Relaxed surfaces of CaNb2O6 (Pbcn)

Miller indices refer to the conventional cell with roughly a = 15.0 Å, b = 5.7 Å, c = 5.2 Å. A slab's termination, or an adsorbate's site, needn't be the most stable one. Unless it was free, the lattice is the bulk crystal's, which may come from another functional.

A (010) slab (8 Ca, 16 Nb and 48 O atoms), relaxed in PBEsol:
72
Lattice="5.1916 0 0 0 14.9546 0 0 0 25.7307" pbc="T T F"
O 0.324 1.567 7.453
O 2.272 13.388 7.453
O 4.755 5.991 7.668
O 3.032 8.963 7.668
O 2.935 3.586 7.877
O 4.852 11.369 7.877
Ca 1.298 7.477 8.329
Nb 1.438 2.471 8.493
Nb 1.157 12.483 8.493
Ca 3.894 0 8.662
Nb 3.977 4.916 8.847
Nb 3.811 10.039 8.847
O 0.389 3.795 9.368
O 2.45 5.935 9.449
O 0.146 9.019 9.449
O 2.207 11.16 9.368
O 2.214 1.192 9.506
O 0.382 13.763 9.506
O 5.059 5.984 10.386
O 2.728 8.97 10.386
O 4.747 1.393 10.514
O 3.041 13.562 10.514
O 3.059 3.814 10.745
O 4.728 11.14 10.745
Nb 1.397 5.049 11.032
Nb 1.199 9.906 11.032
Ca 1.298 0 11.306
Ca 3.894 7.477 11.653
Nb 4.092 2.506 11.762
Nb 3.696 12.448 11.762
O 0.521 3.704 12.119
O 2.075 11.25 12.119
O 2.045 6.211 12.229
O 0.551 8.744 12.229
O 2.632 1.505 12.493
O 5.156 13.45 12.493
O 0.036 1.505 13.237
O 2.56 13.45 13.237
O 4.64 6.211 13.502
O 3.147 8.744 13.502
O 3.117 3.704 13.611
O 4.671 11.25 13.611
Nb 1.496 2.506 13.969
Nb 1.1 12.448 13.969
Ca 1.298 7.477 14.078
Ca 3.894 0 14.425
Nb 3.993 5.049 14.698
Nb 3.795 9.906 14.698
O 0.464 3.814 14.985
O 2.132 11.14 14.985
O 2.151 1.393 15.216
O 0.445 13.562 15.216
O 2.463 5.984 15.345
O 0.132 8.97 15.345
O 4.809 1.192 16.224
O 2.978 13.763 16.224
O 5.045 5.935 16.282
O 2.742 9.019 16.282
O 2.984 3.795 16.363
O 4.803 11.16 16.363
Nb 1.381 4.916 16.884
Nb 1.215 10.039 16.884
Ca 1.298 0 17.069
Nb 4.034 2.471 17.237
Nb 3.753 12.483 17.237
Ca 3.894 7.477 17.402
O 0.339 3.586 17.854
O 2.257 11.369 17.854
O 2.159 5.991 18.063
O 0.437 8.963 18.063
O 2.92 1.567 18.278
O 4.867 13.388 18.278

A (311) slab (16 Ca, 32 Nb and 96 O atoms), relaxed in PBEsol:
144
Lattice="7.7567 0 0 2.6675 18.909 0 0 0 27.4843" pbc="T T F"
O 7.885 11.084 7.39
O 9.596 16.412 7.923
O 0.304 1.655 8.12
O 1.284 4.085 8.217
O 7.915 13.741 8.246
O 5.157 10.365 8.347
O 5.359 0.892 8.375
O 8.381 7.07 8.447
O 5.048 13.303 8.446
O 2.42 12.975 8.685
O 5.958 16.113 8.691
O 2.592 0.574 8.829
O 2.501 10.572 8.793
O 5.982 6.114 8.867
Nb 8.53 11.678 8.853
Nb 1.968 2.255 8.971
Nb 7.916 5.358 8.988
Ca 6.416 8.536 9.034
Nb 4.095 11.66 8.966
Nb 9.611 14.919 8.963
Ca 7.744 17.588 8.999
O 3.659 3.284 9.167
O 6.433 3.676 9.169
Nb 6.381 14.393 9.21
Ca 3.931 17.513 9.164
Nb 6.601 1.704 9.306
Ca 2.349 8.346 9.285
Nb 4.694 4.845 9.565
O 3.391 6.123 9.673
O 8.064 9.803 9.905
O 3.316 15.447 9.94
O 7.099 12.297 10.146
O 8.188 15.449 10.097
O 9.856 18.833 10.203
O 4.491 8.787 10.535
O 1.103 2.29 10.638
O 8.368 5.436 10.74
O 4.267 11.781 10.85
O 5.879 14.31 11.092
O 5.787 1.873 11.252
O 7.513 18.07 11.268
O 4.985 4.607 11.427
O 4.771 17.671 11.363
O 1.861 8.171 11.486
O 1.584 11.106 11.697
O 6.835 8.079 11.753
Nb 8.325 9.395 11.815
Ca 2.644 6.042 11.88
Nb 6.278 12.455 11.908
O 2.388 13.838 12.037
Ca 4.103 15.454 12.076
Nb 9.333 18.595 12.083
Nb 5.049 8.962 12.224
O 6.37 10.506 12.212
O 3.205 1.309 12.339
Nb 4.492 2.797 12.27
Ca 8.218 15.248 12.344
O 9.891 16.926 12.324
O 2.728 3.773 12.433
Ca 6.851 5.86 12.364
Nb 2.961 12.177 12.39
Nb 6.047 18.235 12.486
Nb 1.234 2.528 12.603
O 0.278 0.795 12.919
O 7.68 3.705 12.913
O 4.508 7.187 12.921
O 7.57 13.113 12.96
O 4.767 12.8 13.098
O 3.733 10.01 13.181
O 6.364 16.385 13.213
O 1.055 6.412 13.562
O 8.055 18.827 13.644
O 8.512 9.524 13.84
O 5.087 3.03 13.923
O 2.446 11.967 14.271
O 5.077 18.342 14.304
O 4.043 15.551 14.386
O 8.996 15.239 14.524
O 1.634 2.256 14.564
O 6.219 5.737 14.572
O 5.864 8.648 14.565
Nb 4.909 6.915 14.881
Nb 2.763 10.116 14.998
Ca 7.048 3.582 15.12
O 3.415 5.669 15.051
O 2.937 8.133 15.145
Ca 8.348 13.103 15.14
Nb 5.849 16.175 15.094
Nb 1.65 6.646 15.215
O 6.676 11.426 15.16
Nb 1.094 0.48 15.26
O 10.197 17.845 15.272
Nb 7.234 9.757 15.402
Ca 4.707 12.897 15.408
O 6.422 14.513 15.447
Ca 3.498 3.4 15.604
Nb 2.532 15.896 15.576
Nb 5.574 0.048 15.669
O 7.064 1.363 15.731
O 7.226 17.246 15.787
O 4.282 1.272 15.999
O 1.158 4.835 16.058
O 4.039 10.681 16.122
O 8.112 7.569 16.232
O 9.054 10.281 16.217
O 2.931 14.041 16.392
O 4.543 16.57 16.634
O 5.531 4.006 16.744
O 5.04 7.153 16.846
O 1.652 0.656 16.949
O 6.711 9.518 17.281
O 9.467 16.054 17.338
O 8.379 12.902 17.387
O 5.494 12.904 17.544
O 8.503 18.549 17.579
O 2.752 3.32 17.811
Nb 1.449 4.597 17.919
Ca 3.793 1.096 18.2
Nb 7.298 7.738 18.178
O 7.466 5.766 18.315
O 2.483 6.158 18.318
Ca 4.879 10.838 18.32
Nb 2.429 13.958 18.274
Ca 7.483 0.906 18.45
Nb 5.983 4.084 18.496
Nb 4.174 7.188 18.513
Ca 8.822 10.763 18.486
Nb 6.956 13.433 18.521
Nb 4.715 16.691 18.518
O 7.917 3.328 18.617
Nb 8.037 16.674 18.631
O 3.55 8.869 18.655
O 6.309 17.779 18.692
O 2.851 12.238 18.793
O 6.39 15.377 18.799
O 5.518 2.372 19.037
O 3.762 15.049 19.038
O 8.54 8.551 19.11
O 3.653 17.987 19.137
O 8.651 14.611 19.238
O 4.859 5.358 19.267
O 5.838 7.788 19.364
O 6.971 11.939 19.561
O 8.681 17.267 20.094

A (110) slab (8 Ca, 16 Nb and 48 O atoms), relaxed in PBEsol:
72
Lattice="5.1916 0 0 0 16.0267 0 0 0 25.6626" pbc="T T F"
O 2.831 7.563 7.434
O 4.956 15.576 7.434
O 0.457 2.194 8.419
O 4.852 4.95 8.434
O 2.139 10.208 8.419
O 2.935 12.964 8.434
Nb 4.36 0.829 8.51
Nb 3.427 8.843 8.51
Ca 1.328 6.449 8.774
Ca 1.268 14.462 8.774
O 2.526 0.31 8.927
O 0.07 8.323 8.927
O 3.245 2.65 9.533
O 4.542 10.663 9.533
Nb 4.28 4.286 9.96
Nb 3.507 12.299 9.96
O 0.049 0.256 10.075
Nb 1.597 1.734 10.085
O 2.547 8.269 10.075
Nb 0.999 9.747 10.085
O 2.689 5.34 10.237
O 5.098 13.354 10.237
O 0.698 3.319 10.798
O 1.898 11.332 10.798
O 0.105 5.762 10.996
O 2.491 13.775 10.996
O 2.1 0.986 11.671
O 0.495 9 11.671
Ca 3.946 7.501 11.813
Ca 3.841 15.515 11.813
Nb 1.608 5.007 12.007
Nb 0.988 13.021 12.007
O 3.289 3.876 12.204
O 4.499 11.889 12.204
O 2.093 6.564 12.755
O 0.503 14.577 12.755
O 4.689 1.45 12.908
O 3.099 9.463 12.908
O 0.693 4.138 13.459
O 1.903 12.151 13.459
Nb 4.204 3.006 13.656
Nb 3.584 11.019 13.656
Ca 1.35 0.512 13.85
Ca 1.245 8.525 13.85
O 4.696 7.027 13.992
O 3.091 15.04 13.992
O 2.701 2.251 14.666
O 5.087 10.265 14.666
O 3.293 4.694 14.865
O 4.494 12.708 14.865
O 0.094 2.673 15.425
O 2.502 10.686 15.425
Nb 4.193 6.279 15.578
O 2.645 7.758 15.588
Nb 3.594 14.293 15.578
O 5.142 15.771 15.588
Nb 1.685 3.728 15.703
Nb 0.911 11.741 15.703
O 0.65 5.364 16.13
O 1.946 13.377 16.13
O 5.121 7.703 16.736
O 2.666 15.717 16.736
Ca 3.924 1.565 16.889
Ca 3.864 9.578 16.889
O 2.257 3.063 17.229
O 3.053 5.819 17.244
Nb 1.765 7.184 17.153
O 0.339 11.076 17.229
O 4.734 13.832 17.244
Nb 0.831 15.197 17.153
O 0.235 0.45 18.229
O 2.36 8.464 18.229

A (310) slab (12 Ca, 24 Nb and 72 O atoms), relaxed in PBEsol:
108
Lattice="5.1916 0 0 0 22.8597 0 0 0 25.6582" pbc="T T F"
O 1.595 4.744 6.783
O 1.001 16.174 6.783
O 1.117 1.785 7.181
O 1.479 13.215 7.181
O 0.072 10.22 7.456
O 2.524 21.65 7.456
Nb 1.642 3.457 7.924
Nb 0.954 14.887 7.924
Nb 1.404 0.055 8.087
Nb 1.192 11.485 8.087
Ca 1.202 8.369 8.179
Ca 1.394 19.799 8.179
O 2.551 10.306 8.392
O 0.045 21.736 8.392
O 3.424 3.191 8.517
O 4.816 6.727 8.512
O 4.364 14.621 8.517
O 2.972 18.157 8.512
O 0.699 3.94 9.542
O 1.897 15.37 9.542
O 2.14 0.455 9.705
O 0.456 11.885 9.705
O 2.628 7.88 9.907
O 5.16 19.309 9.907
O 4.775 1.297 10.239
Nb 4.216 6.825 10.167
Ca 3.925 10.503 10.153
O 3.013 12.727 10.239
Nb 3.572 18.255 10.167
Ca 3.863 21.932 10.153
Nb 4.209 2.998 10.267
Nb 3.578 14.427 10.267
O 0.094 8.609 10.383
O 2.501 20.039 10.383
O 3.278 5.151 10.545
O 4.509 16.581 10.545
O 0.675 6.273 11.268
O 1.921 17.703 11.268
O 2.694 2.84 11.443
O 5.094 14.27 11.443
Nb 1.613 4.617 11.608
Nb 1.594 8.423 11.629
O 2.133 10.12 11.591
Nb 0.983 16.047 11.608
Nb 1.002 19.853 11.629
O 0.463 21.55 11.591
Ca 1.301 0.975 11.81
Ca 1.295 12.405 11.81
O 0.097 3.45 11.948
O 2.499 14.88 11.948
O 3.277 7.505 12.333
O 4.51 18.934 12.333
O 4.741 10.97 12.363
O 3.047 22.399 12.363
O 2.145 4.819 13.295
O 0.681 8.284 13.325
O 0.451 16.249 13.295
O 1.915 19.714 13.325
O 5.095 0.909 13.71
O 2.693 12.339 13.71
Ca 3.891 3.384 13.848
Ca 3.897 14.814 13.848
Nb 4.19 7.366 14.029
Nb 3.598 18.796 14.029
O 4.729 5.669 14.067
Nb 4.208 11.172 14.051
O 3.059 17.099 14.067
Nb 3.579 22.602 14.051
O 2.498 1.518 14.215
O 0.098 12.948 14.215
O 3.27 9.516 14.391
O 4.517 20.946 14.391
O 0.683 10.638 15.114
O 1.913 22.068 15.114
O 2.69 7.179 15.275
O 5.097 18.609 15.275
Nb 0.982 1.361 15.391
O 0.417 3.062 15.419
Nb 1.613 12.791 15.391
O 2.179 14.492 15.419
Ca 1.329 5.286 15.505
Nb 1.62 8.964 15.492
Ca 1.267 16.716 15.505
Nb 0.976 20.394 15.492
O 0.032 7.909 15.751
O 2.564 19.339 15.751
O 3.052 3.904 15.953
O 4.736 15.334 15.953
O 4.492 0.419 16.116
O 3.295 11.849 16.116
O 1.768 1.167 17.141
O 2.22 9.062 17.146
O 0.828 12.597 17.141
O 0.376 20.492 17.146
O 5.147 5.483 17.266
O 2.64 16.912 17.266
Ca 3.798 7.419 17.479
Ca 3.99 18.849 17.479
Nb 3.788 4.304 17.571
Nb 3.999 15.734 17.571
Nb 3.549 0.902 17.735
Nb 4.238 12.332 17.735
O 2.668 5.569 18.203
O 5.12 16.999 18.203
O 4.075 2.574 18.478
O 3.712 14.004 18.478
O 4.19 11.044 18.875
O 3.597 22.474 18.875
